Relaxed structures from a DFT study of interstitial H in amorphous In-Zn oxide (In:Zn = 5:1)

They can include metastable forms and reference structures, such as a clean host or a free molecule. Learned potentials proposed many of the starting structures, and made any amorphous part.

A periodic cell (HIn60O102Zn12, charge -1), relaxed in HSE06:
175
Lattice="13.2354 0 0 0 13.2354 0 0 0 13.2354" pbc="T T T"
O 11.014 2.988 0.048
O 3.338 4.331 0.104
Zn 13.221 6.314 0.349
In 6.827 6.214 0.406
O 0.765 11.694 0.439
O 8.427 1.912 0.596
In 12.94 3.008 0.726
In 7.549 13.222 0.669
O 4.839 6.883 0.83
O 9.079 8.577 0.878
O 11.336 10.447 0.858
O 5.555 12.662 0.952
O 6.648 4.146 1.111
In 4.104 8.865 1.075
O 0.189 0.996 1.235
O 11.191 6.191 1.193
O 1.557 6.354 1.349
In 11.156 8.423 1.297
Zn 4.822 3.662 1.365
In 12.121 12.344 1.441
O 3.552 2.134 1.503
O 1.559 9.416 1.743
O 3.904 10.821 1.683
O 6.311 9.351 1.768
Zn 2.387 4.725 1.868
H 6.594 1.219 2.023
In 1.942 11.431 2.186
O 0.933 3.568 2.334
O 7.83 11.966 2.36
In 7.682 2.896 2.476
O 7.002 6.666 2.53
O 10.585 13.234 2.472
In 4.696 0.796 2.594
In 8.092 8.472 2.644
In 1.68 1.618 2.801
O 11.46 3.534 2.819
O 4.081 4.759 2.844
In 5.884 11.172 2.776
In 1.345 7.653 2.873
O 2.77 13.109 2.922
In 10.459 5.429 2.982
In 4.989 6.546 3.08
O 12.391 8.12 3.061
O 3.532 8.003 3.152
O 0.044 11.771 3.256
O 8.671 4.502 3.41
In 10.789 1.724 3.58
O 5.836 2.494 3.7
O 9.512 7.261 3.757
In 9.343 12.155 3.811
O 8.7 1.671 3.85
O 13.046 1.652 4.011
O 10.526 10.457 4.048
In 12.587 9.97 4.159
O 5.469 12.828 4.207
In 13.031 3.826 4.267
O 0.929 5.815 4.333
O 7.827 9.631 4.3
O 2.913 2.268 4.37
Zn 4.334 3.549 4.411
O 5.051 10.119 4.527
In 7.905 6.021 4.607
O 1.195 8.792 4.669
In 6.977 1.006 4.846
O 11.424 5.342 4.88
In 3.212 9.169 4.939
O 5.939 6.721 5.028
In 12.875 13.072 5.028
O 10.827 0.229 5.191
In 12.624 7.02 5.167
In 9.629 9.064 5.339
O 8.087 12.564 5.471
In 6.379 8.758 5.584
O 3.784 4.887 5.697
O 11.658 8.673 5.849
O 13.039 11.127 5.92
Zn 5.012 11.614 5.854
Zn 2.234 1.955 6.081
O 0.815 3.495 6.205
In 1.828 5.34 6.219
O 8.27 7.708 6.152
O 1.235 0.33 6.27
O 11.217 2.932 6.263
Zn 10.184 4.546 6.313
O 8.188 4.927 6.412
O 6.515 2.231 6.471
O 4.104 8.101 6.498
O 3.17 10.696 6.484
In 4.812 6.145 6.942
In 10.242 1.192 6.962
O 0.214 6.475 7.032
O 6.62 10.109 7.065
In 1.545 11.773 7.119
O 9.843 10.312 7.283
In 11.974 10.041 7.43
In 8.008 11.653 7.356
O 5.524 12.549 7.507
O 3.339 1.998 7.747
In 5.26 1.308 7.769
In 12.774 2.83 7.787
In 7.262 3.612 7.869
O 10.306 5.733 7.934
In 8.362 6.647 7.892
Zn 3.667 9.316 7.933
O 12.08 0.861 7.976
O 9 0.061 8.141
O 2.839 5.706 8.051
O 6.192 7.134 8.226
O 9.216 2.836 8.264
O 5.282 4.486 8.455
O 0.06 11.226 8.538
In 12.12 6.401 8.605
Zn 6.698 9.178 8.828
O 11.531 8.544 8.911
O 2.746 12.277 8.938
In 3.299 3.805 9.049
O 1.202 2.785 9.168
Zn 4.752 11.786 9.166
O 6.579 1.894 9.293
O 12.138 4.205 9.326
O 7.894 5.144 9.345
O 4.926 9.856 9.344
O 8.405 8.082 9.447
O 2.337 8.984 9.372
In 9.682 9.775 9.416
O 7.826 10.851 9.423
In 2.196 0.967 9.588
In 2.157 6.891 9.62
In 9.933 4.309 9.659
In 11.869 13.01 9.746
In 8.659 1.363 9.757
In 5.969 5.914 9.962
In 1.408 10.963 10.124
O 0.165 6.795 10.194
O 10.72 11.386 10.274
O 10.688 1.304 10.448
O 3.697 2.171 10.405
O 4.187 7.028 10.528
O 0.605 13.108 10.574
O 2.367 4.992 10.671
Zn 5.592 1.234 10.887
In 0.503 3.998 10.851
O 10.564 6.005 10.904
Zn 7.393 11.966 10.924
O 5.435 12.509 10.862
In 12.164 8.327 10.983
In 3.958 9.11 11.051
O 8.909 3.145 11.167
O 0.014 10.03 11.293
In 8.928 7.235 11.393
O 10.182 8.975 11.462
O 8.054 0.452 11.579
O 2.722 10.738 11.74
O 5.879 5.156 11.861
O 7.094 7.77 12.144
O 1.085 2.442 12.254
In 10.392 11.041 12.34
O 2.991 0.292 12.401
In 10.011 1.413 12.43
In 7.258 3.439 12.413
In 3.711 6.086 12.399
O 5.568 2.227 12.494
O 5.215 9.935 12.535
In 0.933 0.269 12.62
In 3.376 2.361 12.56
O 12.825 4.752 12.579
O 2.823 8.139 12.635
O 8.242 11.285 12.64
In 4.292 11.906 12.698
In 10.62 4.936 12.78
O 8.621 5.511 12.79
O 11.219 12.945 12.806
O 12.687 8.067 13.037
In 1.094 9.588 12.985
In 7.238 9.571 13.134

A periodic cell (HIn60O102Zn12, charge -1), relaxed in r2SCAN:
175
Lattice="13.2354 0 0 0 13.2354 0 0 0 13.2354" pbc="T T T"
O 3.431 4.298 0.162
In 6.812 6.174 0.402
Zn 0.013 6.342 0.368
O 0.726 11.689 0.433
O 8.249 1.757 0.535
In 7.579 13.049 0.589
In 12.948 3.076 0.803
O 4.834 6.897 0.847
O 9.013 8.536 0.801
O 11.274 10.448 0.858
O 6.721 4.107 1.137
In 4.048 8.883 1.105
O 5.558 12.837 1.118
O 0.156 1.018 1.249
O 11.178 6.232 1.169
O 1.612 6.317 1.336
In 11.118 8.423 1.278
Zn 4.92 3.494 1.425
In 12.088 12.345 1.428
O 3.516 2.053 1.521
O 3.895 10.905 1.624
O 1.642 9.376 1.714
O 6.273 9.366 1.76
Zn 2.495 4.706 1.879
H 9.742 2.89 1.989
In 1.888 11.4 2.185
O 10.533 0.056 2.366
O 1.06 3.573 2.389
O 7.826 12.008 2.404
In 7.948 2.949 2.463
O 7.034 6.641 2.537
In 8.071 8.494 2.615
O 11.675 3.708 2.746
In 4.512 0.734 2.787
In 1.655 1.605 2.808
In 5.918 11.17 2.845
O 4.189 4.683 2.876
In 1.339 7.622 2.869
In 10.51 5.513 3.011
O 12.397 8.126 3.028
In 5.004 6.533 3.069
O 2.621 13.033 3.084
O 3.523 7.984 3.172
O 13.218 11.77 3.235
In 10.773 1.848 3.385
O 5.973 2.306 3.364
O 8.79 4.542 3.648
O 9.54 7.368 3.733
In 9.37 12.283 3.837
O 8.703 1.597 3.964
O 13.035 1.694 3.991
O 10.492 10.513 4.028
In 12.542 9.98 4.15
O 3.177 2.078 4.345
In 13.077 3.876 4.308
O 7.754 9.653 4.277
O 5.433 12.792 4.301
Zn 4.474 3.486 4.412
O 1 5.852 4.353
O 4.999 10.106 4.523
In 7.92 6.096 4.651
O 1.149 8.782 4.681
In 6.956 0.98 4.863
O 11.461 5.413 4.919
O 5.915 6.718 5.039
In 3.169 9.159 4.962
In 12.869 13.111 5.014
O 10.825 0.287 5.094
In 12.693 7.072 5.22
In 9.599 9.115 5.311
O 8.039 12.513 5.479
In 6.338 8.75 5.581
O 3.861 4.774 5.735
O 11.644 8.709 5.837
O 13.041 11.156 5.912
Zn 5.035 11.539 5.945
Zn 2.328 1.948 6.034
O 1.258 0.371 6.243
O 11.266 3.005 6.228
O 0.919 3.474 6.175
In 1.903 5.346 6.228
O 8.259 7.74 6.155
Zn 10.162 4.578 6.277
O 6.359 2.336 6.361
O 8.148 4.961 6.465
O 4.057 8.068 6.522
O 3.166 10.685 6.515
In 10.236 1.25 6.865
In 4.844 6.122 6.964
O 6.525 10.132 7.048
O 0.278 6.477 7.071
In 1.542 11.807 7.111
O 9.816 10.314 7.264
In 11.963 10.069 7.427
In 7.976 11.655 7.367
O 5.558 12.548 7.563
In 5.238 1.311 7.743
O 3.314 1.997 7.756
In 12.812 2.838 7.759
O 12.089 0.868 7.877
In 7.228 3.625 7.876
O 10.311 5.734 7.92
In 8.372 6.654 7.907
Zn 3.645 9.306 7.952
O 9.037 0.068 8.072
O 2.874 5.705 8.07
O 9.202 2.848 8.212
O 6.2 7.169 8.238
O 5.305 4.511 8.504
O 0.02 11.295 8.544
In 12.127 6.384 8.61
Zn 6.661 9.166 8.815
O 11.545 8.539 8.898
O 2.75 12.277 8.938
In 3.32 3.815 9.081
O 1.214 2.823 9.178
Zn 4.735 11.803 9.215
O 6.581 1.894 9.258
O 12.136 4.201 9.318
O 7.914 5.163 9.398
O 2.303 9.004 9.383
In 9.676 9.76 9.394
O 4.908 9.87 9.351
O 7.79 10.824 9.399
O 8.4 8.088 9.454
In 2.193 0.978 9.586
In 2.167 6.901 9.635
In 8.681 1.344 9.695
In 9.94 4.294 9.659
In 11.867 13.013 9.66
In 6.006 5.973 10.022
In 1.384 10.986 10.133
O 0.175 6.752 10.224
O 10.671 11.411 10.215
O 10.717 1.333 10.391
O 3.715 2.163 10.411
O 4.197 7.047 10.537
O 0.59 13.131 10.554
O 2.39 5.003 10.724
Zn 5.579 1.239 10.865
In 0.489 4.022 10.871
O 10.6 6.021 10.899
Zn 7.366 11.943 10.88
O 5.422 12.516 10.917
In 12.158 8.295 10.983
In 3.95 9.132 11.07
O 8.904 3.111 11.171
O 13.177 10.063 11.283
In 8.926 7.22 11.399
O 8.097 0.395 11.48
O 10.177 8.978 11.456
O 2.694 10.747 11.764
O 5.859 5.111 11.887
O 7.021 7.717 12.058
O 1.092 2.471 12.275
In 10.421 11.035 12.283
O 2.941 0.28 12.407
In 9.99 1.389 12.391
In 7.229 3.385 12.408
In 3.687 6.065 12.415
O 5.535 2.178 12.512
O 5.206 9.988 12.545
In 0.857 0.298 12.609
In 3.353 2.348 12.583
O 12.834 4.779 12.62
O 2.807 8.13 12.626
O 8.218 11.259 12.628
O 11.263 12.942 12.742
In 10.622 4.92 12.786
O 8.625 5.514 12.778
In 4.275 11.952 12.811
O 12.705 8.082 13.044
In 1.086 9.6 12.955
In 7.202 9.513 13.089
O 11.05 2.949 13.208

A periodic cell (HIn60O102Zn12, charge -1), relaxed in HSE06:
175
Lattice="13.2354 0 0 0 13.2354 0 0 0 13.2354" pbc="T T T"
O 3.378 4.319 0.135
In 6.808 6.222 0.378
Zn 13.201 6.295 0.394
O 0.746 11.668 0.426
O 8.328 1.793 0.649
In 7.606 13.097 0.628
In 12.931 3.003 0.74
O 4.84 6.912 0.841
O 9.053 8.556 0.873
O 11.314 10.41 0.857
O 6.658 4.147 1.085
In 4.061 8.889 1.102
O 5.588 12.858 1.114
O 0.181 0.982 1.231
O 11.211 6.219 1.218
In 11.15 8.394 1.304
Zn 4.872 3.554 1.409
O 1.573 6.339 1.359
In 12.116 12.304 1.418
O 3.508 2.091 1.52
H 9.363 4.265 1.466
O 3.931 10.906 1.631
O 1.688 9.377 1.695
O 6.303 9.364 1.796
Zn 2.426 4.71 1.861
In 1.915 11.396 2.17
In 7.942 3.083 2.397
O 0.967 3.561 2.358
O 7.836 11.987 2.398
O 7.039 6.612 2.517
O 10.616 13.191 2.475
In 8.085 8.446 2.653
In 4.527 0.773 2.772
In 1.656 1.608 2.793
O 11.514 3.478 2.786
In 5.906 11.194 2.814
O 4.136 4.726 2.858
In 10.34 5.318 2.924
In 1.368 7.641 2.883
O 2.649 13.049 3.02
In 5.018 6.541 3.054
O 12.424 8.129 3.061
O 3.562 8 3.166
O 0.026 11.733 3.243
O 5.965 2.345 3.357
In 10.839 1.685 3.556
O 8.736 1.636 3.719
O 9.512 7.26 3.762
In 9.373 12.155 3.827
O 8.697 4.425 3.864
O 13.094 1.641 4.032
O 10.532 10.449 4.062
In 12.591 9.954 4.179
O 3.139 2.091 4.337
In 13.021 3.841 4.256
O 0.947 5.827 4.329
O 7.825 9.629 4.302
O 5.488 12.835 4.26
Zn 4.411 3.518 4.379
O 5.047 10.138 4.529
O 1.225 8.827 4.643
In 7.904 6.086 4.711
In 7.037 1.043 4.769
O 11.408 5.306 4.817
O 5.925 6.753 5.023
In 3.224 9.176 4.953
In 12.91 13.048 5.019
In 12.577 6.981 5.127
O 10.861 0.241 5.193
In 9.636 9.057 5.338
O 8.114 12.603 5.467
In 6.372 8.775 5.59
O 3.821 4.825 5.707
O 11.67 8.658 5.85
O 13.053 11.119 5.931
Zn 5.043 11.593 5.912
Zn 2.282 1.937 6.028
O 0.87 3.466 6.154
In 1.848 5.338 6.203
O 8.267 7.737 6.19
O 1.271 0.321 6.259
O 11.227 2.956 6.279
Zn 10.127 4.538 6.273
O 6.46 2.299 6.357
O 8.119 4.974 6.532
O 4.104 8.098 6.511
O 3.19 10.694 6.509
In 4.817 6.138 6.944
In 10.283 1.204 6.973
O 0.186 6.422 6.989
O 6.598 10.153 7.048
In 1.56 11.769 7.128
O 9.856 10.314 7.275
In 8.028 11.665 7.345
In 11.991 10.025 7.439
O 5.532 12.563 7.547
In 5.257 1.323 7.685
O 3.337 2.011 7.73
In 12.801 2.855 7.772
In 7.235 3.616 7.902
O 10.304 5.719 7.93
In 8.365 6.643 7.932
O 12.121 0.877 7.978
O 2.834 5.712 8.042
Zn 3.673 9.315 7.952
O 9.023 0.069 8.121
O 6.188 7.155 8.227
O 9.199 2.85 8.278
O 5.277 4.502 8.478
O 0.065 11.232 8.543
In 12.124 6.379 8.586
Zn 6.694 9.198 8.818
O 11.537 8.527 8.91
O 2.745 12.286 8.947
In 3.295 3.809 9.06
O 6.562 1.887 9.242
O 1.21 2.818 9.165
Zn 4.741 11.814 9.209
O 12.14 4.199 9.328
O 7.891 5.167 9.423
O 8.404 8.105 9.44
O 2.337 8.994 9.377
In 9.696 9.773 9.405
O 4.934 9.878 9.358
O 7.836 10.856 9.406
In 2.172 0.98 9.551
In 2.17 6.899 9.63
In 8.65 1.354 9.739
In 9.935 4.308 9.698
In 11.874 13.012 9.741
In 5.961 5.956 9.975
In 1.41 10.962 10.137
O 0.172 6.768 10.179
O 10.726 11.381 10.263
O 10.674 1.29 10.43
O 3.676 2.152 10.403
O 4.182 7.055 10.525
O 0.608 13.114 10.581
O 2.374 4.997 10.689
Zn 5.551 1.243 10.851
In 0.482 4.024 10.878
Zn 7.376 11.947 10.909
O 5.434 12.517 10.916
O 10.583 5.973 10.96
In 12.16 8.277 10.994
In 3.976 9.138 11.073
O 8.871 3.102 11.185
O 0.005 10 11.275
In 8.917 7.215 11.354
O 10.18 8.96 11.453
O 8.072 0.417 11.551
O 2.725 10.749 11.758
O 5.809 5.168 11.858
O 7.062 7.781 12.096
O 1.102 2.443 12.257
In 10.398 11.002 12.322
In 9.967 1.376 12.414
In 7.203 3.47 12.369
In 3.713 6.076 12.404
O 3.005 0.285 12.473
O 5.545 2.235 12.466
In 0.946 0.268 12.623
In 3.361 2.365 12.569
O 12.807 4.735 12.626
O 2.84 8.134 12.624
O 5.225 9.988 12.564
O 8.535 5.528 12.656
O 8.222 11.268 12.657
In 4.315 11.942 12.808
O 11.173 12.908 12.808
In 10.514 4.887 12.905
O 12.711 8.06 13.045
In 1.107 9.559 12.954
In 7.229 9.534 13.147
O 11.048 2.912 13.187

A periodic cell (HIn60O102Zn12, charge -1), relaxed in r2SCAN:
175
Lattice="13.2354 0 0 0 13.2354 0 0 0 13.2354" pbc="T T T"
O 9.364 12.48 0.034
O 10.957 2.878 0.138
O 3.347 4.259 0.147
Zn 13.226 6.244 0.337
In 6.723 6.242 0.408
In 7.394 0.06 0.529
O 0.879 11.658 0.527
O 8.279 1.961 0.631
O 9.212 8.367 0.699
In 12.923 3.009 0.791
O 4.73 6.872 0.869
O 11.472 10.452 0.899
H 9.738 12.492 0.944
In 3.971 8.847 1.09
O 5.44 12.863 1.066
O 6.599 4.181 1.162
O 11.25 6.132 1.164
O 0.225 1.011 1.337
O 1.575 6.271 1.325
In 11.214 8.393 1.277
Zn 4.828 3.497 1.367
O 3.463 2.034 1.546
In 12.276 12.346 1.533
O 6.425 9.468 1.601
O 1.711 9.319 1.716
O 3.96 10.849 1.764
Zn 2.426 4.658 1.891
In 1.974 11.341 2.289
O 0.943 3.574 2.427
In 8.119 8.503 2.432
O 10.597 13.229 2.374
In 7.785 3.005 2.457
O 7.716 12.269 2.452
O 6.973 6.713 2.552
In 4.476 0.697 2.804
O 11.474 3.562 2.81
In 5.934 11.151 2.812
In 1.64 1.598 2.858
O 4.127 4.651 2.873
In 1.34 7.569 2.869
In 10.511 5.51 2.99
O 12.411 8.096 3.036
In 4.961 6.489 3.098
O 3.498 7.934 3.203
O 2.615 13.018 3.177
O 0.06 11.752 3.333
O 5.924 2.272 3.396
In 10.819 1.727 3.545
O 8.729 4.565 3.456
O 9.515 7.348 3.687
O 8.724 1.705 3.824
In 9.341 12.189 3.807
O 10.537 10.49 3.99
O 13.025 1.649 4.076
O 7.843 9.68 4.143
In 12.583 9.953 4.174
In 12.998 3.848 4.319
O 0.978 5.818 4.344
O 5.43 12.757 4.317
O 3.124 2.081 4.383
Zn 4.438 3.463 4.407
O 5.03 10.036 4.52
In 7.905 6.098 4.593
O 1.145 8.759 4.674
In 6.991 0.947 4.79
O 11.442 5.408 4.901
In 3.186 9.085 4.981
O 5.902 6.762 5.062
In 12.857 13.084 5.125
O 10.784 0.233 5.155
In 12.706 7.055 5.219
In 9.633 9.079 5.25
In 6.466 8.786 5.484
O 8.099 12.555 5.488
O 3.877 4.776 5.711
O 11.643 8.685 5.836
Zn 5.028 11.505 5.932
O 13.028 11.119 5.951
Zn 2.301 1.925 6.079
O 8.293 7.738 6.125
O 11.221 2.989 6.192
O 0.889 3.47 6.17
In 1.916 5.333 6.209
Zn 10.147 4.58 6.295
O 1.23 0.355 6.36
O 6.443 2.272 6.352
O 8.16 4.969 6.403
O 3.181 10.64 6.497
O 3.741 7.897 6.593
In 10.159 1.266 6.918
In 4.833 6.122 6.967
O 6.535 10.11 7.012
O 0.27 6.442 7.064
In 1.552 11.742 7.124
O 9.783 10.295 7.278
In 7.951 11.672 7.385
In 11.909 10.044 7.451
O 5.565 12.51 7.559
In 5.285 1.281 7.738
In 12.793 2.862 7.749
O 3.35 1.963 7.766
O 12.021 0.918 7.888
In 7.235 3.623 7.854
O 10.282 5.747 7.923
In 8.364 6.707 7.928
Zn 3.566 9.24 7.957
O 8.974 0.09 8.133
O 2.833 5.598 8.082
O 6.195 7.195 8.218
O 9.203 2.844 8.259
O 5.307 4.521 8.481
O 13.212 11.272 8.54
In 12.113 6.375 8.583
Zn 6.635 9.176 8.815
O 11.534 8.511 8.905
O 2.722 12.217 8.92
In 3.344 3.778 9.103
O 1.196 2.793 9.162
Zn 4.682 11.756 9.179
O 6.557 1.923 9.274
O 12.085 4.189 9.324
O 7.878 5.152 9.337
O 4.844 9.816 9.328
O 2.194 8.971 9.394
O 7.741 10.852 9.394
O 8.375 8.088 9.541
In 9.621 9.783 9.451
In 2.221 0.948 9.552
In 2.137 6.842 9.601
In 11.874 13.048 9.63
In 9.88 4.353 9.691
In 8.614 1.344 9.798
In 6.005 5.994 10.01
In 1.282 10.988 10.14
O 0.151 6.696 10.211
O 10.668 11.462 10.177
O 3.708 2.141 10.434
O 10.603 1.187 10.529
O 4.158 7.016 10.5
O 0.6 13.135 10.473
O 2.361 4.971 10.739
Zn 5.668 1.167 10.945
In 0.475 3.974 10.854
O 5.255 12.456 10.907
O 10.526 6.074 10.991
In 12.15 8.219 10.975
In 3.811 9.086 11.028
Zn 7.196 11.771 11.015
O 8.896 3.121 11.189
O 13.005 10.132 11.368
O 7.711 0.366 11.494
O 10.257 9.069 11.457
In 8.956 7.38 11.676
O 2.556 10.708 11.741
O 5.821 5.147 11.879
O 6.992 7.794 12.171
In 11.022 11.049 12.191
O 1.033 2.435 12.286
O 2.86 0.258 12.393
In 7.227 3.476 12.428
In 3.609 6.036 12.398
In 10.101 1.209 12.546
In 0.769 0.259 12.588
O 5.546 2.195 12.568
In 3.317 2.299 12.578
O 12.75 4.69 12.583
O 2.68 8.053 12.565
O 4.914 9.898 12.609
O 11.872 13.007 12.678
In 10.552 4.843 12.795
In 7.047 9.828 12.816
In 4.159 11.923 12.778
O 8.557 5.472 12.857
O 12.741 8.023 13.022
In 1.053 9.591 12.985

A periodic cell (HIn60O102Zn12, charge -1), relaxed in HSE06:
175
Lattice="13.2354 0 0 0 13.2354 0 0 0 13.2354" pbc="T T T"
O 10.955 2.886 0.138
O 3.33 4.275 0.121
O 9.387 12.536 0.064
Zn 13.221 6.239 0.345
In 6.737 6.253 0.412
In 7.412 0.041 0.548
O 0.881 11.645 0.519
O 8.249 1.96 0.64
O 9.263 8.36 0.744
In 12.927 2.986 0.758
O 4.741 6.889 0.862
O 11.478 10.459 0.888
H 9.768 12.56 0.968
O 5.448 12.871 1.04
In 3.967 8.851 1.086
O 6.596 4.19 1.153
O 11.258 6.114 1.193
O 0.227 1.004 1.323
Zn 4.815 3.533 1.346
In 11.247 8.399 1.281
O 1.551 6.286 1.36
O 3.467 2.062 1.539
In 12.285 12.34 1.524
O 6.454 9.484 1.617
O 1.736 9.323 1.697
O 3.976 10.837 1.786
Zn 2.409 4.665 1.875
In 1.988 11.347 2.263
O 0.918 3.566 2.398
In 8.131 8.491 2.434
O 10.615 13.196 2.406
In 7.759 3.006 2.458
O 6.969 6.724 2.546
O 7.715 12.248 2.461
In 4.485 0.704 2.761
In 1.637 1.603 2.84
In 5.927 11.147 2.815
O 11.441 3.538 2.85
O 4.122 4.683 2.857
In 1.35 7.594 2.879
In 10.489 5.483 2.998
O 12.425 8.122 3.038
In 4.969 6.508 3.091
O 2.628 13.036 3.114
O 3.51 7.942 3.206
O 0.076 11.737 3.319
O 5.915 2.262 3.39
O 8.692 4.573 3.442
In 10.8 1.705 3.554
O 9.508 7.319 3.709
O 8.708 1.7 3.803
In 9.337 12.159 3.812
O 10.547 10.486 4.024
O 13.026 1.642 4.062
O 7.876 9.645 4.151
In 12.594 9.954 4.185
In 12.994 3.837 4.303
O 5.427 12.767 4.285
O 3.079 2.096 4.376
Zn 4.38 3.48 4.38
O 0.963 5.815 4.356
O 5.052 10.034 4.54
In 7.902 6.098 4.604
O 1.172 8.777 4.662
In 6.992 0.938 4.777
O 11.436 5.395 4.895
In 3.209 9.078 4.988
O 5.914 6.78 5.057
In 12.855 13.073 5.092
O 10.793 0.252 5.176
In 12.693 7.034 5.214
In 9.654 9.043 5.244
In 6.495 8.795 5.493
O 8.094 12.541 5.476
O 3.851 4.805 5.699
O 11.66 8.671 5.835
O 13.006 11.126 5.944
Zn 5.025 11.517 5.923
Zn 2.265 1.915 6.075
O 8.306 7.735 6.144
O 11.21 2.988 6.249
O 0.859 3.47 6.169
In 1.891 5.321 6.216
O 1.216 0.325 6.335
Zn 10.152 4.589 6.317
O 6.462 2.249 6.354
O 8.161 4.968 6.403
O 3.169 10.633 6.493
O 3.746 7.898 6.597
In 10.186 1.261 6.954
In 4.82 6.126 6.953
O 6.572 10.114 7.017
O 0.237 6.419 7.057
In 1.544 11.728 7.11
O 9.807 10.288 7.293
In 11.916 10.032 7.448
In 7.996 11.659 7.376
O 5.524 12.523 7.545
In 5.279 1.287 7.722
O 3.347 1.967 7.754
In 12.776 2.88 7.766
In 7.238 3.615 7.84
In 8.354 6.704 7.939
O 12.024 0.934 7.954
O 10.272 5.75 7.953
Zn 3.564 9.237 7.963
O 8.96 0.105 8.123
O 2.813 5.592 8.081
O 6.186 7.172 8.213
O 9.191 2.846 8.286
O 5.287 4.506 8.459
O 0.025 11.204 8.519
In 12.105 6.376 8.591
Zn 6.648 9.187 8.819
O 11.533 8.511 8.908
O 2.705 12.229 8.91
In 3.324 3.769 9.092
O 1.181 2.788 9.154
Zn 4.67 11.757 9.168
O 6.539 1.919 9.257
O 12.082 4.195 9.343
O 7.857 5.141 9.319
O 4.849 9.814 9.335
O 2.216 8.944 9.41
O 7.775 10.862 9.389
In 2.201 0.95 9.523
O 8.375 8.09 9.542
In 9.632 9.777 9.457
In 2.139 6.829 9.609
In 9.858 4.357 9.704
In 11.866 13.074 9.685
In 8.59 1.349 9.796
In 5.979 5.953 9.974
In 1.294 10.984 10.133
O 0.147 6.723 10.196
O 10.715 11.444 10.181
O 3.659 2.137 10.427
O 10.561 1.177 10.55
O 4.161 7.005 10.503
O 0.603 13.126 10.471
O 2.348 4.965 10.721
Zn 5.677 1.167 10.946
In 0.476 3.966 10.855
O 5.25 12.46 10.897
O 10.498 6.049 11.007
In 12.168 8.242 10.967
In 3.817 9.08 11.028
Zn 7.204 11.776 11.013
O 8.869 3.125 11.193
O 13.032 10.127 11.372
O 7.702 0.377 11.493
O 10.273 9.062 11.453
In 8.968 7.387 11.69
O 2.565 10.705 11.725
O 5.842 5.182 11.871
O 7.042 7.827 12.234
In 11.053 11.049 12.191
O 1.024 2.421 12.273
O 2.866 0.257 12.445
In 7.22 3.488 12.436
In 3.645 6.044 12.391
In 10.075 1.237 12.548
O 5.522 2.246 12.527
In 0.782 0.242 12.587
In 3.312 2.3 12.569
O 12.754 4.681 12.582
O 2.694 8.048 12.561
O 4.904 9.898 12.616
O 11.885 13.005 12.669
In 10.556 4.857 12.817
In 7.037 9.854 12.84
In 4.178 11.927 12.75
O 8.567 5.479 12.877
O 12.747 8.024 13.015
In 1.074 9.581 12.976
